Relaxed structures: Cd0.3125Mg0.6875S/In0.0625Al0.0625Ga0.875As on GaAs(110)

Each layer is strained to the substrate's lattice, and an alloy is one quasirandom cell.

Bulk In0.0625Al0.0625Ga0.875As, strained in its (110) plane (1 Al, 16 As, 14 Ga and 1 In atoms), relaxed in r2SCAN+rVV10:
32
Lattice="7.9917 0 0 0 11.302 0 0 0 8.0564" pbc="T T T"
As 5.994 4.234 1.006
Ga 4.013 5.678 1.024
Ga 7.975 5.679 1.024
As 1.997 9.886 1.007
As 5.997 9.863 1.02
Ga 4.011 11.277 1.025
Al 7.978 11.283 1.022
As 1.998 4.317 1.099
As 0.002 1.411 3.02
As 3.996 1.41 3.021
Ga 1.999 2.835 3.025
Ga 5.994 2.83 3.024
As 4.009 7.085 3.022
As 7.978 7.087 3.021
Ga 2 8.481 3.021
Ga 5.992 8.481 3.021
As 1.998 4.32 4.946
As 5.992 4.237 5.036
Ga 4.012 5.679 5.019
Ga 7.975 5.68 5.019
As 1.999 9.884 5.035
As 5.994 9.862 5.022
Ga 4.01 11.28 5.017
Ga 7.978 11.282 5.015
As 4.083 1.325 7.049
As 7.9 1.324 7.048
In 1.996 2.831 7.049
Ga 5.992 2.823 7.047
As 0 7.061 7.05
As 3.997 7.059 7.049
Ga 2 8.477 7.05
Ga 5.993 8.475 7.049

A superlattice of the two layers (2 Al, 32 As, 10 Cd, 28 Ga, 2 In, 22 Mg and 32 S atoms), relaxed in r2SCAN:
128
Lattice="7.9917 0 0 0 11.302 0 0 0 32.4683" pbc="T T T"
S 5.993 4.088 1.003
S 5.992 9.615 1.043
S 2.002 9.706 0.966
Cd 4.035 11.248 1.037
Cd 7.956 11.233 1.004
Mg 4.022 5.556 1.067
Mg 7.968 5.558 1.084
S 2.001 4.193 1.179
S 7.99 1.349 3.118
Mg 2.012 2.699 3.128
Mg 5.982 2.711 3.081
S 4.077 6.822 3.135
S 7.92 6.842 3.148
Cd 2.01 8.273 3.069
Mg 5.99 8.293 3.097
S 4 1.301 3.202
S 5.995 4.076 5.123
S 2 4.157 5.078
S 5.927 9.644 5.125
Mg 4.01 11.143 5.149
Cd 7.97 11.138 5.143
Mg 4.02 5.496 5.166
Mg 7.971 5.496 5.17
S 2.057 9.697 5.177
S 4.065 1.253 7.13
Mg 2.002 8.262 7.148
S 7.932 1.31 7.193
Cd 2.019 2.736 7.169
Mg 5.982 2.732 7.158
S 3.999 6.859 7.19
S 7.987 6.87 7.189
Mg 5.987 8.275 7.152
S 2.002 9.653 9.143
S 5.988 4.069 9.2
Mg 4.015 5.5 9.221
Mg 7.971 5.499 9.222
S 5.992 9.588 9.205
Cd 4.019 11.171 9.246
Cd 7.972 11.155 9.249
S 2.002 4.141 9.276
Mg 2.01 2.712 11.244
Mg 5.979 2.727 11.244
Cd 2.006 8.257 11.245
Mg 5.989 8.278 11.241
S 3.998 1.303 11.341
S 7.987 1.351 11.29
S 4.072 6.803 11.278
S 7.919 6.817 11.279
S 1.997 4.151 13.194
S 5.92 9.661 13.235
S 5.993 4.071 13.284
Mg 4.013 5.489 13.327
Mg 7.973 5.49 13.324
S 2.055 9.71 13.318
Cd 7.969 11.134 13.319
Mg 4.002 11.151 13.308
S 4.043 1.236 15.334
Mg 5.967 2.734 15.313
S 3.998 6.925 15.344
S 7.984 6.94 15.332
Mg 2.004 8.356 15.342
Mg 5.982 8.37 15.306
S 7.95 1.306 15.412
Cd 2.037 2.814 15.353
As 5.989 4.344 17.333
As 1.984 10.009 17.325
As 6.009 10.003 17.306
Ga 4.001 0.054 17.406
Al 7.988 0.105 17.378
As 2 4.402 17.371
Ga 4.016 5.749 17.423
Ga 7.969 5.745 17.407
As 4 1.582 19.334
As 7.988 1.58 19.341
As 4.004 7.269 19.334
As 7.984 7.259 19.327
Ga 5.997 8.673 19.329
Ga 1.995 2.997 19.352
Ga 5.996 3.012 19.374
Ga 1.995 8.677 19.357
Ga 4.012 0.141 21.334
Ga 7.976 0.145 21.337
As 1.999 4.487 21.274
Ga 7.974 5.849 21.334
Ga 4.012 5.853 21.335
As 5.99 4.407 21.387
As 1.997 10.05 21.386
As 5.995 10.019 21.36
As 4.083 1.492 23.369
As 7.899 1.491 23.371
In 1.995 3.001 23.387
Ga 5.992 2.991 23.394
As 0 7.224 23.374
As 3.995 7.224 23.374
Ga 1.999 8.643 23.397
Ga 5.993 8.639 23.392
Ga 4.01 0.141 25.399
Al 7.977 0.147 25.399
As 5.993 4.398 25.413
Ga 4.012 5.845 25.407
Ga 7.974 5.845 25.407
As 5.997 10.029 25.423
As 1.996 10.052 25.41
As 1.998 4.481 25.506
As 0.001 1.57 27.397
As 3.996 1.567 27.402
Ga 1.999 2.994 27.438
Ga 5.994 2.988 27.43
As 4.009 7.254 27.403
As 7.978 7.255 27.404
Ga 1.999 8.651 27.429
Ga 5.992 8.654 27.438
Ga 4.008 0.146 29.404
Ga 7.98 0.149 29.396
As 5.993 4.42 29.432
As 1.999 4.498 29.36
Ga 4.012 5.866 29.406
Ga 7.976 5.866 29.409
As 1.997 10.047 29.459
As 5.995 10.026 29.462
As 4.09 1.475 31.434
As 7.898 1.478 31.42
Ga 5.993 2.934 31.38
In 1.999 2.95 31.423
Ga 1.998 8.519 31.388
Ga 5.995 8.509 31.406
As 0.003 7.132 31.483
As 3.993 7.135 31.476
